Relaxed crystal structures

SrGa2As2 (R-3m), relaxed in r2SCAN+rVV10:
{"group": "R-3m", "cell": {"a": 4.044, "c": 25.533}, "sites": [["Sr", "3a", 0, 0, 0], ["Ga", "6c", 0, 0, 0.4525], ["As", "6c", 0, 0, 0.2525]]}
